Relaxed structures: P-4m2 Ga2AsP(100) [zincblende (110)] on F-43m GaP(110)

1 cell of Ga2AsP(100) on 1 of GaP(110), with [010] along [1-10]; the film is strained by −1.8% and −2.3% in the plane and +1.3% along its normal. The learned potential PET-MAD placed the film on the substrate, for up to three pairs of terminations. DFT then relaxed up to 6 Å on each side of the interface, with the rest of the substrate held and the rest of the film rigid, and the same atoms of each slab alone.

The strained slab of P-4m2 Ga2AsP(100) [zincblende (110)] alone (6 As, 12 Ga and 6 P atoms), relaxed in r2SCAN+rVV10:
24
Lattice="3.8427 0 0 0 5.4344 0 0 0 35.84" pbc="T T F"
P 0.014 1.176 6.771
Ga 1.936 2.325 7.333
Ga 0.015 0.099 8.887
As 1.936 4.09 8.947
P 0.015 1.351 10.916
Ga 1.936 2.692 10.939
Ga 0.015 0.074 12.907
As 1.936 4.084 12.909
P 0.017 1.367 14.888
Ga 1.938 2.706 14.89
Ga 0.015 0.074 16.87
As 1.936 4.084 16.871
P 0.017 1.367 18.851
Ga 1.938 2.706 18.853
Ga 0.015 0.074 20.833
As 1.936 4.084 20.834
P 0.017 1.367 22.813
Ga 1.938 2.706 22.816
Ga 0.015 0.055 24.761
As 1.936 4.05 24.828
P 0.013 1.362 26.729
Ga 1.937 2.706 26.894
Ga 0.009 5.084 28.303
As 1.93 3.894 29.056

The interface (6 As, 22 Ga and 16 P atoms), relaxed in r2SCAN+rVV10:
44
Lattice="3.8427 0 0 0 5.4344 0 0 0 56" pbc="T T F"
P 3.837 1.202 7.298
Ga 1.916 2.338 7.899
Ga 3.842 0.001 9.348
P 1.919 4.078 9.434
P 3.842 1.336 11.325
Ga 1.922 2.704 11.363
Ga 0 0 13.261
P 1.921 4.076 13.261
P 0 1.359 15.182
Ga 1.921 2.717 15.182
Ga 0 0 17.104
P 1.921 4.076 17.104
P 0 1.359 19.025
Ga 1.921 2.717 19.025
P 1.922 4.074 20.947
Ga 0.001 5.429 20.93
P 3.842 1.358 22.838
Ga 1.922 2.709 22.865
Ga 0.003 5.423 24.732
P 1.923 4.077 24.782
As 0.002 1.363 26.728
Ga 1.924 2.794 26.756
P 1.926 4.085 28.727
Ga 0.005 5.421 28.708
As 0.005 1.364 30.692
Ga 1.926 2.791 30.696
P 1.928 4.081 32.669
Ga 0.008 5.421 32.671
As 0.005 1.364 34.652
Ga 1.927 2.789 34.651
P 1.928 4.081 36.632
Ga 0.008 5.421 36.634
As 0.005 1.364 38.615
Ga 1.927 2.789 38.614
P 1.928 4.081 40.594
Ga 0.008 5.421 40.596
As 0.005 1.364 42.578
Ga 1.927 2.789 42.576
Ga 0.006 5.404 44.543
P 1.927 4.062 44.56
As 0.003 1.369 46.529
Ga 1.925 2.805 46.59
Ga 0.001 5.044 48.148
P 1.921 3.896 48.702

The strained slab of P-4m2 Ga2AsP(100) [zincblende (110)] alone (6 As, 12 Ga and 6 P atoms), relaxed in r2SCAN+rVV10:
24
Lattice="3.8427 0 0 0 5.4344 0 0 0 35.84" pbc="T T F"
As 3.841 1.171 6.784
Ga 1.92 2.364 7.535
Ga 0.004 5.421 8.946
P 1.924 4.076 9.107
As 0.005 1.33 11.011
Ga 1.927 2.771 11.076
P 1.928 4.081 13.024
Ga 0.008 5.421 13.026
As 0.005 1.364 15.007
Ga 1.927 2.789 15.005
P 1.928 4.081 16.986
Ga 0.008 5.421 16.988
As 0.005 1.364 18.969
Ga 1.927 2.789 18.968
P 1.928 4.081 20.949
Ga 0.008 5.421 20.951
As 0.005 1.364 22.932
Ga 1.927 2.789 22.931
P 1.927 4.062 24.915
Ga 0.006 5.404 24.898
As 0.003 1.369 26.883
Ga 1.925 2.805 26.944
Ga 0.001 5.044 28.502
P 1.921 3.896 29.056
